Relaxed structures: Fm-3m VH2(111) on I41md NbAs(001)

5 cells of VH2(111) on 3 of NbAs(001), with [1-21] along [1-10]; the film is strained by −0.9% and −4.6% in the plane and +1.5% along its normal. The learned potential PET-MAD placed the film on the substrate, for up to three pairs of terminations. DFT then relaxed up to 6 Å on each side of the interface, with the rest of the substrate held and the rest of the film rigid, and the same atoms of each slab alone.

The interface (12 As, 40 H, 12 Nb and 20 V atoms), relaxed in r2SCAN+rVV10:
84
Lattice="3.4535 3.4535 0 -6.9071 3.4535 0 0 0 33.6" pbc="T T F"
As -1.729 1.72 6.674
As -5.183 5.173 6.674
As -1.729 5.173 6.674
Nb -3.453 3.447 7.598
Nb 0 3.447 7.598
Nb -3.453 6.901 7.598
As 0.001 1.72 9.597
As -3.453 5.173 9.597
As 0.001 5.173 9.597
Nb -5.179 3.448 10.57
Nb -1.725 3.448 10.57
Nb 1.728 3.448 10.57
As -3.459 3.419 12.522
As -0.016 3.414 12.526
As -3.453 6.877 12.53
Nb -1.751 1.683 13.485
Nb -5.176 5.146 13.477
Nb -1.736 5.146 13.502
As 1.655 3.393 15.447
As -1.808 3.369 15.46
As -5.162 3.464 15.462
Nb -0.063 1.643 16.405
Nb -0.096 5.087 16.395
Nb -3.445 5.206 16.44
H 1.894 2.327 17.935
H -2.957 3.748 17.937
H -2.416 6.329 17.989
H -0.871 1.605 18.152
H -0.218 4.379 18.17
V -4.596 4.153 18.708
V -2.466 2.099 18.854
V 0.28 2.801 18.888
V 3.047 3.435 18.915
V -1.833 4.873 18.902
H 0.759 1.181 19.512
H -4.086 2.593 19.502
H -1.321 3.275 19.515
H 1.452 3.966 19.52
H -3.454 5.271 19.518
H -4.592 4.149 20.634
H -2.53 2.082 20.697
H 0.244 2.761 20.711
H 2.997 3.464 20.712
H -1.826 4.837 20.705
V -3.429 5.316 21.326
V 0.724 1.169 21.353
V -4.118 2.562 21.36
V -1.356 3.235 21.368
V 1.395 3.941 21.372
H -0.875 1.64 21.995
H 1.886 2.34 21.989
H -5.721 3.023 21.99
H -2.952 3.728 21.989
H -0.202 4.415 21.996
H 0.699 1.167 23.157
H -4.136 2.549 23.157
H -1.373 3.24 23.157
H 1.39 3.93 23.157
H -3.445 5.312 23.157
V -0.898 1.644 23.797
V 1.865 2.335 23.797
V -5.733 3.026 23.797
V -2.97 3.716 23.797
V -0.207 4.407 23.797
H -2.491 2.12 24.447
H 0.272 2.811 24.447
H 3.035 3.502 24.447
H -4.563 4.192 24.447
H -1.8 4.883 24.447
H -0.898 1.629 25.612
H 1.865 2.32 25.612
H -5.733 3.011 25.612
H -2.97 3.701 25.612
H -0.207 4.392 25.612
V -2.488 2.108 26.204
V 0.275 2.799 26.204
V 3.038 3.489 26.204
V -4.56 4.18 26.204
V -1.797 4.871 26.204
H 0.745 1.196 27.032
H -4.09 2.577 27.032
H -1.327 3.268 27.032
H 1.435 3.958 27.032
H -3.4 5.34 27.032

The strained slab of Fm-3m VH2(111) alone (40 H and 20 V atoms), relaxed in r2SCAN+rVV10:
60
Lattice="3.4535 3.4535 0 -6.9071 3.4535 0 0 0 22.4" pbc="T T F"
H -0.955 1.551 6.654
H 1.808 2.241 6.654
H -5.79 2.932 6.655
H -3.027 3.623 6.654
H -0.264 4.314 6.654
V -2.555 2.023 7.528
V 0.207 2.713 7.528
V 2.97 3.404 7.528
V -4.628 4.095 7.529
V -1.865 4.785 7.528
H 0.687 1.123 8.13
H -4.148 2.504 8.13
H -1.385 3.195 8.13
H 1.378 3.885 8.13
H -3.457 5.267 8.13
H -2.572 2.019 9.299
H 0.191 2.71 9.299
H 2.954 3.4 9.299
H -4.644 4.091 9.299
H -1.881 4.782 9.299
V 0.668 1.116 9.968
V -4.167 2.497 9.968
V -1.404 3.188 9.968
V 1.359 3.878 9.968
V -3.476 5.26 9.968
H -0.928 1.592 10.61
H 1.835 2.283 10.61
H -5.763 2.973 10.61
H -3 3.664 10.61
H -0.237 4.355 10.61
H 0.655 1.107 11.78
H -4.18 2.489 11.78
H -1.417 3.18 11.78
H 1.346 3.87 11.78
H -3.489 5.252 11.78
V -0.942 1.584 12.419
V 1.821 2.275 12.419
V -5.777 2.966 12.419
V -3.014 3.657 12.419
V -0.251 4.347 12.419
H -2.535 2.06 13.07
H 0.228 2.751 13.07
H 2.99 3.442 13.07
H -4.607 4.132 13.07
H -1.845 4.823 13.07
H -0.942 1.569 14.235
H 1.821 2.26 14.235
H -5.777 2.951 14.235
H -3.014 3.641 14.235
H -0.251 4.332 14.235
V -2.533 2.048 14.827
V 0.23 2.739 14.827
V 2.993 3.429 14.827
V -4.605 4.12 14.827
V -1.842 4.811 14.827
H 0.7 1.135 15.655
H -4.135 2.517 15.655
H -1.372 3.208 15.655
H 1.391 3.898 15.655
H -3.444 5.28 15.655
